Relaxed crystal structures

BaInI2F (P4/nmm), relaxed in optB86b-vdW:
{"group": "P4/nmm", "origin": 2, "cell": {"a": 4.691, "c": 14.922}, "sites": [["Ba", "2c", 0.25, 0.25, 0.0894], ["In", "2c", 0.25, 0.25, 0.5979], ["F", "2a", 0.75, 0.25, 0], ["I", "2c", 0.25, 0.25, 0.3466], ["I", "2c", 0.25, 0.25, 0.8203]]}

SrInI2F (P4/nmm), relaxed in optB86b-vdW:
{"group": "P4/nmm", "origin": 2, "cell": {"a": 4.45, "c": 15.281}, "sites": [["Sr", "2c", 0.25, 0.25, 0.0819], ["In", "2c", 0.25, 0.25, 0.5911], ["F", "2a", 0.75, 0.25, 0], ["I", "2c", 0.25, 0.25, 0.3378], ["I", "2c", 0.25, 0.25, 0.8242]]}

KSrI2F (P4/nmm), relaxed in optB86b-vdW:
{"group": "P4/nmm", "origin": 2, "cell": {"a": 4.594, "c": 15.026}, "sites": [["Sr", "2c", 0.25, 0.25, 0.0774], ["K", "2c", 0.25, 0.25, 0.5981], ["F", "2a", 0.75, 0.25, 0], ["I", "2c", 0.25, 0.25, 0.3629], ["I", "2c", 0.25, 0.25, 0.8297]]}

SrPbSeIF (P4/nmm), relaxed in optB86b-vdW:
{"group": "P4/nmm", "origin": 2, "cell": {"a": 4.311, "c": 15.444}, "sites": [["Sr", "2c", 0.25, 0.25, 0.0848], ["Pb", "2c", 0.25, 0.25, 0.585], ["F", "2a", 0.75, 0.25, 0], ["Se", "2c", 0.25, 0.25, 0.3969], ["I", "2c", 0.25, 0.25, 0.815]]}

BaPbTeIF (P4/nmm), relaxed in optB86b-vdW:
{"group": "P4/nmm", "origin": 2, "cell": {"a": 4.581, "c": 15.198}, "sites": [["Ba", "2c", 0.25, 0.25, 0.0911], ["Pb", "2c", 0.25, 0.25, 0.5865], ["F", "2a", 0.75, 0.25, 0], ["Te", "2c", 0.25, 0.25, 0.382], ["I", "2c", 0.25, 0.25, 0.8146]]}

BaPbSeBrF (P4/nmm), relaxed in optB86b-vdW:
{"group": "P4/nmm", "origin": 2, "cell": {"a": 4.397, "c": 14.226}, "sites": [["Ba", "2c", 0.25, 0.25, 0.1043], ["Pb", "2c", 0.25, 0.25, 0.5914], ["F", "2a", 0.75, 0.25, 0], ["Se", "2c", 0.25, 0.25, 0.3837], ["Br", "2c", 0.25, 0.25, 0.8155]]}

BaPbSeIF (P4/nmm), relaxed in optB86b-vdW:
{"group": "P4/nmm", "origin": 2, "cell": {"a": 4.42, "c": 15.825}, "sites": [["Ba", "2c", 0.25, 0.25, 0.0927], ["Pb", "2c", 0.25, 0.25, 0.5825], ["F", "2a", 0.75, 0.25, 0], ["Se", "2c", 0.25, 0.25, 0.4008], ["I", "2c", 0.25, 0.25, 0.8067]]}

BaSnTeIF (P4/nmm), relaxed in optB86b-vdW:
{"group": "P4/nmm", "origin": 2, "cell": {"a": 4.52, "c": 15.44}, "sites": [["Ba", "2c", 0.25, 0.25, 0.0916], ["Sn", "2c", 0.25, 0.25, 0.5843], ["F", "2a", 0.75, 0.25, 0], ["Te", "2c", 0.25, 0.25, 0.391], ["I", "2c", 0.25, 0.25, 0.811]]}

SrPbSIF (P4/nmm), relaxed in optB86b-vdW:
{"group": "P4/nmm", "origin": 2, "cell": {"a": 4.217, "c": 15.875}, "sites": [["Sr", "2c", 0.25, 0.25, 0.0853], ["Pb", "2c", 0.25, 0.25, 0.5842], ["F", "2a", 0.75, 0.25, 0], ["S", "2c", 0.25, 0.25, 0.4114], ["I", "2c", 0.25, 0.25, 0.8129]]}

K2MgSbI (P4/nmm), relaxed in r2SCAN:
{"group": "P4/nmm", "origin": 2, "cell": {"a": 4.881, "c": 15.555}, "sites": [["Sb", "2c", 0.25, 0.25, 0.1053], ["I", "2c", 0.25, 0.25, 0.6032], ["Mg", "2a", 0.75, 0.25, 0], ["K", "2c", 0.25, 0.25, 0.3717], ["K", "2c", 0.25, 0.25, 0.8226]]}

Na2MgSbI (P4/nmm), relaxed in optB86b-vdW:
{"group": "P4/nmm", "origin": 2, "cell": {"a": 4.602, "c": 14.128}, "sites": [["Sb", "2c", 0.25, 0.25, 0.1251], ["I", "2c", 0.25, 0.25, 0.6039], ["Mg", "2a", 0.75, 0.25, 0], ["Na", "2c", 0.25, 0.25, 0.3687], ["Na", "2c", 0.25, 0.25, 0.817]]}

Na2ZnSbI (P4/nmm), relaxed in r2SCAN:
{"group": "P4/nmm", "origin": 2, "cell": {"a": 4.466, "c": 13.958}, "sites": [["Sb", "2c", 0.25, 0.25, 0.1187], ["I", "2c", 0.25, 0.25, 0.6099], ["Zn", "2a", 0.75, 0.25, 0], ["Na", "2c", 0.25, 0.25, 0.3671], ["Na", "2c", 0.25, 0.25, 0.8288]]}

Na2MgSbBr (P4/nmm), relaxed in optB86b-vdW:
{"group": "P4/nmm", "origin": 2, "cell": {"a": 4.524, "c": 13.576}, "sites": [["Sb", "2c", 0.25, 0.25, 0.132], ["Br", "2c", 0.25, 0.25, 0.5999], ["Mg", "2a", 0.75, 0.25, 0], ["Na", "2c", 0.25, 0.25, 0.3835], ["Na", "2c", 0.25, 0.25, 0.8056]]}

Na2MgSbBr (P4/nmm), relaxed in optB86b-vdW:
{"group": "P4/nmm", "origin": 2, "cell": {"a": 4.507, "c": 27.192}, "sites": [["Mg", "4f", 0.75, 0.25, 0.1425], ["Na", "2c", 0.25, 0.25, 0.0402], ["Sb", "2c", 0.25, 0.25, 0.209], ["Na", "2c", 0.25, 0.25, 0.3363], ["Br", "2c", 0.25, 0.25, 0.4454], ["Na", "2c", 0.25, 0.25, 0.5518], ["Br", "2c", 0.25, 0.25, 0.6578], ["Na", "2c", 0.25, 0.25, 0.7603], ["Sb", "2c", 0.25, 0.25, 0.9233]]}

Na2MgSbBr (P-3m1), relaxed in optB86b-vdW:
{"group": "P-3m1", "cell": {"a": 4.877, "c": 13.751}, "sites": [["Sb", "2d", "1/3", "2/3", 0.1376], ["Mg", "2d", "1/3", "2/3", 0.9269], ["Na", "2c", 0, 0, 0.228], ["Na", "2d", "1/3", "2/3", 0.3899], ["Br", "2d", "1/3", "2/3", 0.6077]]}
